Relaxed surfaces of Ni2Sb (P-3m1)

Miller indices refer to the conventional cell with roughly a = 4.1 Å, c = 6.8 Å. A slab's termination, or an adsorbate's site, needn't be the most stable one. Unless it was free, the lattice is the bulk crystal's, which may come from another functional.

A (0001) slab (8 Ni and 4 Sb atoms), relaxed in r2SCAN:
12
Lattice="3.9658 0 0 -1.9829 3.4345 0 0 0 26.0538" pbc="T T F"
Sb 0 2.29 7.182
Ni 0 0 8.161
Ni 1.983 1.145 8.937
Ni 0 2.29 9.742
Ni 0 0 10.497
Sb 1.983 1.145 11.522
Sb 0 2.29 14.532
Ni 0 0 15.557
Ni 1.983 1.145 16.312
Ni 0 2.29 17.117
Ni 0 0 17.893
Sb 1.983 1.145 18.872
